Relaxed structures: F-43m LiZnP(110) on Fd-3m Si(110)

1 cell of LiZnP(110) on 1 of Si(110), with [1-10] along [1-10]; the film is strained by −4.5% and −4.5% in the plane and +1.8% along its normal. The learned potential PET-MAD placed the film on the substrate, for up to three pairs of terminations. DFT then relaxed up to 6 Å on each side of the interface, with the rest of the substrate held and the rest of the film rigid, and the same atoms of each slab alone.

The interface (2 H, 11 Li, 11 P, 24 Si and 11 Zn atoms), relaxed in r2SCAN+rVV10:
59
Lattice="3.8403 0 0 0 5.431 0 0 0 60.48" pbc="T T F"
H 0.008 2.223 7.738
H 1.932 4.58 7.738
Si 1.927 0.02 8.953
Si 0.008 1.355 8.954
Si 0.006 2.723 10.854
Si 1.927 4.077 10.852
Si 1.922 0.004 12.768
Si 0.004 1.359 12.766
Si 0 2.716 14.681
Si 1.92 4.073 14.681
Si 1.92 0 16.601
Si 0 1.358 16.601
Si 0 2.716 18.521
Si 1.92 4.073 18.521
Si 1.92 0 20.441
Si 0 1.358 20.441
Si 0 2.716 22.361
Si 1.92 4.073 22.361
Si 1.92 0 24.282
Si 0 1.358 24.282
Si 3.838 2.709 26.211
Si 1.918 4.063 26.186
Si 3.837 1.343 28.135
Si 1.916 5.428 28.086
Si 3.835 2.753 30.017
Si 1.915 4.138 30.022
Zn 1.914 0.132 31.948
P 3.834 1.553 31.988
Li 1.914 2.937 32.2
Li 3.834 0.319 34.086
Zn 3.834 2.974 34.078
P 1.914 4.359 34.114
P 3.834 1.633 36.136
Li 1.914 3.037 36.147
Zn 1.914 0.253 36.152
Li 3.834 0.314 38.197
Zn 3.834 2.972 38.196
P 1.914 4.351 38.198
Zn 1.914 0.257 40.245
P 3.834 1.636 40.247
Li 1.914 3.029 40.246
Li 3.834 0.314 42.294
Zn 3.834 2.972 42.293
P 1.914 4.351 42.296
Zn 1.914 0.257 44.342
P 3.834 1.636 44.344
Li 1.914 3.029 44.343
Li 3.834 0.314 46.392
Zn 3.834 2.972 46.391
P 1.914 4.351 46.393
Zn 1.913 0.262 48.42
P 3.834 1.644 48.425
Li 1.914 3.039 48.432
Li 3.833 0.284 50.416
Zn 3.834 2.922 50.529
P 1.913 4.319 50.496
Zn 1.911 0.587 52.119
P 3.834 1.686 52.61
Li 1.912 3.159 52.79

The strained slab of F-43m LiZnP(110) alone (11 Li, 11 P and 11 Zn atoms), relaxed in r2SCAN+rVV10:
33
Lattice="3.8403 0 0 0 5.431 0 0 0 34.56" pbc="T T F"
Li 1.913 3.173 6.735
P 3.834 1.667 6.927
Zn 1.913 0.581 7.448
Zn 3.834 2.921 9.013
Li 3.834 0.289 9.135
P 1.914 4.312 9.067
Zn 1.914 0.254 11.145
P 3.834 1.631 11.135
Li 1.914 3.037 11.129
Li 3.834 0.305 13.181
Zn 3.834 2.963 13.18
P 1.914 4.342 13.183
Zn 1.914 0.247 15.229
P 3.834 1.627 15.231
Li 1.914 3.02 15.23
Li 3.834 0.305 17.279
Zn 3.834 2.963 17.278
P 1.914 4.342 17.28
Zn 1.914 0.247 19.326
P 3.834 1.627 19.329
Li 1.914 3.02 19.327
Li 3.834 0.305 21.376
Zn 3.834 2.963 21.375
P 1.914 4.342 21.377
Zn 1.913 0.253 23.405
P 3.834 1.635 23.41
Li 1.914 3.03 23.417
Li 3.833 0.275 25.401
Zn 3.834 2.913 25.513
P 1.913 4.31 25.48
Zn 1.912 0.578 27.103
P 3.834 1.677 27.594
Li 1.912 3.15 27.775
